Relaxed surfaces of SmPt3Ge (P4mm)

Miller indices refer to the conventional cell with roughly a = 4.1 Å, c = 5.7 Å. A slab's termination, or an adsorbate's site, needn't be the most stable one. Unless it was free, the lattice is the bulk crystal's, which may come from another functional.

A (111) slab (3 Ge, 9 Pt and 3 Sm atoms), relaxed in RPBE with the first 6 atoms held:
15
Lattice="5.8574 0 0 2.9287 6.4701 0 0 0 21.767" pbc="T T F"
Ge 2.929 5.976 6.404
Pt 1.396 1.312 7.253
Pt 4.461 1.312 7.253
Pt 2.929 3.786 7.437
Sm 5.857 4.145 7.417
Ge 2.929 0.866 9.091
Pt 1.474 2.8 9.81
Pt 4.383 2.8 9.81
Sm 2.929 5.807 9.798
Pt 5.857 5.195 10.112
Ge 5.857 2.572 11.918
Pt 4.263 4.474 12.244
Pt 7.452 4.474 12.244
Sm 2.929 0.749 12.264
Pt 5.857 0.306 12.71

A (111) slab with O added as an adsorbate (3 Ge, 1 O, 9 Pt and 3 Sm atoms), relaxed in RPBE with the first 6 atoms held:
16
Lattice="5.8574 0 0 2.9287 6.4701 0 0 0 21.767" pbc="T T F"
Ge 2.929 5.976 6.404
Pt 1.396 1.312 7.253
Pt 4.461 1.312 7.253
Pt 2.929 3.786 7.437
Sm 5.857 4.145 7.417
Ge 2.929 0.866 9.091
Sm 2.903 5.92 9.741
Pt 4.413 2.729 9.845
Pt 1.423 2.769 9.76
Pt 5.883 5.199 10.127
Ge 5.556 2.473 12.127
Pt 4.121 4.52 12.052
Pt 7.371 4.112 12.222
Sm 2.634 1.069 12.26
Pt 5.621 0.06 12.761
O 4.37 1.674 13.479

A (111) slab with CO added as an adsorbate (1 C, 3 Ge, 1 O, 9 Pt and 3 Sm atoms), relaxed in RPBE with the first 6 atoms held:
17
Lattice="5.8574 0 0 2.9287 6.4701 0 0 0 21.767" pbc="T T F"
Ge 2.929 5.976 6.404
Pt 1.396 1.312 7.253
Pt 4.461 1.312 7.253
Pt 2.929 3.786 7.437
Sm 5.857 4.145 7.417
Ge 2.929 0.866 9.091
Pt 1.495 2.861 9.76
Pt 4.362 2.861 9.76
Sm 2.929 5.834 9.784
Pt 5.857 5.218 10.192
Ge 5.858 2.551 11.787
Sm 2.928 0.901 12.336
Pt 4.319 4.424 12.39
Pt 7.397 4.424 12.389
Pt 5.857 0.308 12.565
C 2.929 3.586 13.572
O 2.929 2.644 14.346

A (111) slab with CO added as an adsorbate (1 C, 3 Ge, 1 O, 9 Pt and 3 Sm atoms), relaxed in RPBE with the first 6 atoms held:
17
Lattice="5.8574 0 0 2.9287 6.4701 0 0 0 21.767" pbc="T T F"
Ge 2.929 5.976 6.404
Pt 1.396 1.312 7.253
Pt 4.461 1.312 7.253
Pt 2.929 3.786 7.437
Sm 5.857 4.145 7.417
Ge 2.929 0.866 9.091
Pt 4.385 2.841 9.728
Sm 2.956 5.798 9.734
Pt 1.494 2.834 9.87
Pt 5.934 5.212 10.191
Ge 5.677 2.384 11.833
Pt 4.178 4.373 12.145
Sm 2.728 0.91 12.194
Pt 7.342 4.105 12.483
Pt 5.679 0.125 12.573
C 7.338 4.092 14.353
O 7.328 4.073 15.514

A (111) slab with CO added as an adsorbate (1 C, 3 Ge, 1 O, 9 Pt and 3 Sm atoms), relaxed in RPBE with the first 6 atoms held:
17
Lattice="5.8574 0 0 2.9287 6.4701 0 0 0 21.767" pbc="T T F"
Ge 2.929 5.976 6.404
Pt 1.396 1.312 7.253
Pt 4.461 1.312 7.253
Pt 2.929 3.786 7.437
Sm 5.857 4.145 7.417
Ge 2.929 0.866 9.091
Pt 4.405 2.805 9.757
Pt 1.474 2.851 9.803
Sm 2.928 5.713 9.809
Pt 5.857 5.237 10.205
Ge 5.833 2.378 11.87
Sm 2.898 1.207 12.163
Pt 4.253 4.257 12.223
Pt 7.389 4.216 12.367
Pt 5.833 0.119 12.735
C 7.856 5.161 14.039
O 7.789 5.164 15.22
